Relaxed structures: MnB

In MnB, one Mn atom in 12 was replaced by Cr, Fe or Ni. All runs used one cell of 24 atoms, in which the atoms and the lattice relaxed.

MnB (Cmcm), spin-polarized, relaxed in r2SCAN:
{"group": "Cmcm", "cell": {"a": 2.972, "b": 7.624, "c": 2.945}, "sites": [["B", "4c", 0, 0.4316, 0.75], ["Mn", "4c", 0, 0.1441, 0.75]]}

MnB (Cmcm), spin-polarized, relaxed in HSE06 (doubtful):
{"group": "Cmcm", "cell": {"a": 3.108, "b": 7.895, "c": 2.951}, "sites": [["B", "4c", 0, 0.436, 0.75], ["Mn", "4c", 0, 0.1456, 0.75]]}

Cr substituting for Mn in MnB (Cmcm), 1 in 12, spin-polarized, relaxed in r2SCAN:
{"group": "Imm2", "cell": {"a": 5.889, "b": 8.911, "c": 7.66}, "sites": [["B", "2a", 0, 0, 0.3061], ["B", "2b", 0, 0.5, 0.8075], ["B", "4c", 0.2499, 0.5, 0.9436], ["B", "4d", 0, 0.1649, 0.8074], ["B", "4d", 0, 0.3328, 0.3072], ["B", "8e", 0.2499, 0.1661, 0.9427], ["Cr", "2a", 0, 0, 0.0166], ["Mn", "2b", 0, 0.5, 0.5187], ["Mn", "4c", 0.2477, 0.5, 0.2304], ["Mn", "4d", 0, 0.1661, 0.5192], ["Mn", "4d", 0, 0.332, 0.0205], ["Mn", "8e", 0.2483, 0.334, 0.7308]]}

Cr substituting for Mn in MnB (Cmcm), 1 in 12, spin-polarized, relaxed in PBEsol:
{"group": "Imm2", "cell": {"a": 5.857, "b": 8.73, "c": 7.556}, "sites": [["B", "2a", 0, 0, 0.3084], ["B", "2b", 0, 0.5, 0.8067], ["B", "4c", 0.2491, 0.5, 0.9453], ["B", "4d", 0, 0.1664, 0.8051], ["B", "4d", 0, 0.3325, 0.3048], ["B", "8e", 0.2487, 0.3326, 0.443], ["Cr", "2a", 0, 0, 0.0187], ["Mn", "2b", 0, 0.5, 0.5163], ["Mn", "4c", 0.2484, 0.5, 0.2321], ["Mn", "4d", 0, 0.1662, 0.5179], ["Mn", "4d", 0, 0.331, 0.0178], ["Mn", "8e", 0.2493, 0.3341, 0.733]]}

Fe substituting for Mn in MnB (Cmcm), 1 in 12, spin-polarized, relaxed in r2SCAN:
{"group": "Imm2", "cell": {"a": 5.881, "b": 8.909, "c": 7.638}, "sites": [["B", "2a", 0, 0, 0.9434], ["B", "2b", 0, 0.5, 0.4407], ["B", "4c", 0.2493, 0, 0.8065], ["B", "4d", 0, 0.1662, 0.4432], ["B", "4d", 0, 0.3337, 0.943], ["B", "8e", 0.2499, 0.1666, 0.3072], ["Fe", "2b", 0, 0.5, 0.7277], ["Mn", "2a", 0, 0, 0.2312], ["Mn", "4c", 0.2498, 0.5, 0.0195], ["Mn", "4d", 0, 0.1674, 0.7305], ["Mn", "4d", 0, 0.3329, 0.2303], ["Mn", "8e", 0.2491, 0.3339, 0.5206]]}

Fe substituting for Mn in MnB (Cmcm), 1 in 12, spin-polarized, relaxed in PBEsol:
{"group": "Imm2", "cell": {"a": 5.873, "b": 8.724, "c": 7.52}, "sites": [["B", "2a", 0, 0, 0.3057], ["B", "2b", 0, 0.5, 0.805], ["B", "4c", 0.2498, 0, 0.4439], ["B", "4d", 0, 0.1668, 0.8054], ["B", "4d", 0, 0.334, 0.3057], ["B", "8e", 0.2499, 0.3336, 0.4445], ["Fe", "2a", 0, 0, 0.0186], ["Mn", "2b", 0, 0.5, 0.5175], ["Mn", "4c", 0.2485, 0, 0.7328], ["Mn", "4d", 0, 0.1671, 0.5169], ["Mn", "4d", 0, 0.3332, 0.017], ["Mn", "8e", 0.2494, 0.1675, 0.2329]]}

Fe substituting for Mn in MnB (Cmcm), 1 in 12, spin-polarized, relaxed in HSE06 (doubtful):
{"group": "Imm2", "cell": {"a": 5.893, "b": 9.268, "c": 7.871}, "sites": [["B", "2a", 0, 0, 0.9375], ["B", "2b", 0, 0.5, 0.4363], ["B", "4c", 0.2499, 0.5, 0.3096], ["B", "4d", 0, 0.1666, 0.4396], ["B", "4d", 0, 0.333, 0.9392], ["B", "8e", 0.2491, 0.3326, 0.8113], ["Fe", "2b", 0, 0.5, 0.7285], ["Mn", "2a", 0, 0, 0.2298], ["Mn", "4c", 0.2485, 0.5, 0.02], ["Mn", "4d", 0, 0.1667, 0.7297], ["Mn", "4d", 0, 0.3322, 0.2288], ["Mn", "8e", 0.2471, 0.3349, 0.5222]]}

Ni substituting for Mn in MnB (Cmcm), 1 in 12, spin-polarized, relaxed in r2SCAN:
{"group": "Imm2", "cell": {"a": 5.884, "b": 8.946, "c": 7.605}, "sites": [["B", "2a", 0, 0, 0.3072], ["B", "2b", 0, 0.5, 0.8049], ["B", "4c", 0.2498, 0.5, 0.9432], ["B", "4d", 0, 0.1659, 0.8065], ["B", "4d", 0, 0.3337, 0.3069], ["B", "8e", 0.249, 0.3329, 0.4431], ["Mn", "2b", 0, 0.5, 0.5192], ["Mn", "4c", 0.2497, 0.5, 0.2313], ["Mn", "4d", 0, 0.1664, 0.5191], ["Mn", "4d", 0, 0.3332, 0.0201], ["Mn", "8e", 0.2491, 0.3324, 0.7304], ["Ni", "2a", 0, 0, 0.0202]]}

Ni substituting for Mn in MnB (Cmcm), 1 in 12, spin-polarized, relaxed in PBEsol:
{"group": "Imm2", "cell": {"a": 5.885, "b": 8.717, "c": 7.507}, "sites": [["B", "2a", 0, 0, 0.3065], ["B", "2b", 0, 0.5, 0.8038], ["B", "4c", 0.2491, 0, 0.4427], ["B", "4d", 0, 0.1672, 0.8045], ["B", "4d", 0, 0.3333, 0.3061], ["B", "8e", 0.2488, 0.3325, 0.4447], ["Mn", "2b", 0, 0.5, 0.5178], ["Mn", "4c", 0.2486, 0, 0.7337], ["Mn", "4d", 0, 0.1661, 0.5164], ["Mn", "4d", 0, 0.3349, 0.0174], ["Mn", "8e", 0.249, 0.3313, 0.7332], ["Ni", "2a", 0, 0, 0.0188]]}

Ni substituting for Mn in MnB (Cmcm), 1 in 12, spin-polarized, relaxed in HSE06 (doubtful):
{"group": "Imm2", "cell": {"a": 5.902, "b": 9.266, "c": 7.861}, "sites": [["B", "2a", 0, 0, 0.3105], ["B", "2b", 0, 0.5, 0.8119], ["B", "4c", 0.2499, 0.5, 0.9387], ["B", "4d", 0, 0.1651, 0.8135], ["B", "4d", 0, 0.3343, 0.3099], ["B", "8e", 0.2499, 0.335, 0.4387], ["Mn", "2b", 0, 0.5, 0.5197], ["Mn", "4c", 0.2476, 0, 0.7291], ["Mn", "4d", 0, 0.1683, 0.5201], ["Mn", "4d", 0, 0.3344, 0.0201], ["Mn", "8e", 0.2493, 0.3325, 0.7294], ["Ni", "2a", 0, 0, 0.0225]]}
